Relaxed structures from a DFT study of these cases:
- the open step along [11-2] on the N-ended (111) surface of TiN (Fm-3m); unreconstructed, one layer high, from the vicinal (153) surface with terraces 4.5 Å wide
- the (153) surface of TiN (Fm-3m); unreconstructed, vicinal to N-ended (111)

They can include metastable forms, forms that only their symmetry keeps from distorting, and reference structures, such as a clean host or a free molecule. Many lattices were held, and may come from another functional.

A slab (23 N and 22 Ti atoms), relaxed in PBEsol:
45
Lattice="5.1573 0 0 0.8595 5.0851 0 0 0 27.7" pbc="T T F"
N 5.559 3.181 6.147
Ti 1.173 1.458 6.588
N 2.957 4.738 6.793
Ti 3.932 2.992 7.135
N 4.75 0.948 7.478
Ti 1.268 4.09 7.659
N 2.151 2.246 8.119
Ti 3.046 0.384 8.479
N 4.728 3.57 8.852
Ti 0.44 1.67 9.279
N 2.148 4.868 9.581
Ti 2.981 2.969 9.904
N 3.857 1.097 10.301
Ti 5.571 4.299 10.627
N 1.295 2.405 11.024
Ti 2.162 0.507 11.388
N 3.865 3.702 11.705
Ti 4.733 1.823 12.061
N 1.286 5.011 12.411
Ti 2.163 3.128 12.784
N 3.013 1.235 13.143
Ti 4.741 4.44 13.5
N 0.43 2.543 13.85
Ti 1.276 0.646 14.2
N 3.003 3.85 14.557
Ti 3.854 1.957 14.916
N 4.731 0.074 15.289
Ti 1.283 3.262 15.639
N 2.151 1.383 15.995
Ti 3.855 4.579 16.312
N 4.722 2.68 16.676
Ti 0.445 0.786 17.073
N 2.16 3.988 17.399
Ti 3.036 2.116 17.796
N 3.869 0.217 18.119
Ti 5.576 3.415 18.421
N 1.289 1.515 18.848
Ti 2.971 4.701 19.221
N 3.866 2.84 19.581
Ti 4.749 0.995 20.041
N 1.267 4.137 20.222
Ti 2.085 2.093 20.565
N 3.06 0.347 20.907
Ti 4.844 3.627 21.112
N 0.458 1.904 21.553

A slab (17 N and 16 Ti atoms), relaxed in PBEsol:
33
Lattice="5.1573 0 0 0.8595 5.0851 0 0 0 23.4" pbc="T T F"
N 2.12 2.019 6.133
Ti 2.891 0.295 6.575
N 4.678 3.575 6.777
Ti 0.491 1.836 7.116
N 2.171 4.869 7.465
Ti 2.987 2.927 7.645
N 3.872 1.082 8.098
Ti 5.63 4.311 8.474
N 1.285 2.406 8.836
Ti 2.164 0.509 9.263
N 3.867 3.703 9.566
Ti 4.692 1.799 9.882
N 1.275 5.02 10.285
Ti 2.135 3.141 10.616
N 3.015 1.241 11.016
Ti 4.737 4.418 11.379
N 0.43 2.543 11.7
Ti 1.28 0.667 12.021
N 3.002 3.844 12.384
Ti 3.882 1.944 12.784
N 4.742 0.065 13.115
Ti 1.325 3.286 13.518
N 2.15 1.382 13.834
Ti 3.853 4.577 14.137
N 4.732 2.679 14.564
Ti 0.387 0.774 14.926
N 2.145 4.003 15.302
Ti 3.03 2.158 15.755
N 3.845 0.216 15.935
Ti 5.526 3.249 16.284
N 1.339 1.51 16.623
Ti 3.126 4.79 16.825
N 3.897 3.066 17.267

A slab (24 N and 21 Ti atoms), relaxed in PBEsol:
45
Lattice="5.1573 0 0 0.8595 5.0851 0 0 0 28.4" pbc="T T F"
N 4.198 2.667 6.165
N 1.727 3.857 6.874
Ti 2.693 2.167 6.979
Ti 5.11 3.447 7.507
N 3.351 0.262 7.586
N 0.84 1.562 8.263
Ti 2.484 4.759 8.303
N 3.418 2.863 8.821
Ti 4.284 0.953 9.12
N 0.845 4.199 9.58
Ti 1.678 2.301 9.931
N 2.569 0.421 10.299
Ti 4.282 3.626 10.634
N 5.138 1.733 10.989
Ti 1.723 4.939 11.355
N 2.569 3.046 11.699
Ti 3.456 1.171 12.063
N 5.153 4.356 12.416
Ti 0.869 2.474 12.776
N 1.724 0.584 13.134
Ti 3.431 3.776 13.471
N 4.3 1.889 13.843
Ti 0 0 14.2
N 1.717 3.196 14.557
Ti 2.586 1.309 14.929
N 4.292 4.501 15.266
Ti 5.148 2.611 15.624
N 0.864 0.729 15.984
Ti 2.561 3.914 16.337
N 3.448 2.039 16.701
Ti 4.294 0.146 17.045
N 0.879 3.352 17.411
Ti 1.734 1.459 17.766
N 3.447 4.664 18.101
Ti 4.339 2.784 18.469
N 5.172 0.886 18.82
Ti 1.733 4.132 19.28
N 2.599 2.222 19.579
Ti 3.532 0.327 20.097
N 5.177 3.523 20.137
N 2.666 4.823 20.814
Ti 0.907 1.638 20.893
Ti 3.323 2.918 21.421
N 4.29 1.228 21.526
N 1.818 2.418 22.235

A slab (18 N and 15 Ti atoms), relaxed in PBEsol:
33
Lattice="5.1573 0 0 0.8595 5.0851 0 0 0 24.1" pbc="T T F"
N 0.769 1.505 6.152
N 3.454 2.696 6.861
Ti 4.419 1.007 6.961
Ti 1.679 2.288 7.496
N 0.78 4.187 7.574
N 2.566 0.402 8.254
Ti 4.211 3.597 8.292
N 5.139 1.701 8.806
Ti 1.711 4.88 9.106
N 2.569 3.038 9.564
Ti 3.409 1.143 9.914
N 5.15 4.345 10.284
Ti 0.851 2.468 10.632
N 1.702 0.572 10.975
Ti 3.431 3.772 11.345
N 4.296 1.888 11.693
Ti 0 0 12.05
N 1.72 3.197 12.407
Ti 2.586 1.313 12.755
N 4.315 4.513 13.125
Ti 5.166 2.617 13.468
N 0.867 0.74 13.816
Ti 2.608 3.942 14.186
N 3.447 2.047 14.536
Ti 4.306 0.205 14.994
N 0.877 3.384 15.294
Ti 1.806 1.488 15.808
N 3.451 4.683 15.846
N 5.237 0.899 16.526
Ti 4.338 2.797 16.604
Ti 1.598 4.079 17.139
N 2.563 2.389 17.239
N 5.247 3.58 17.948
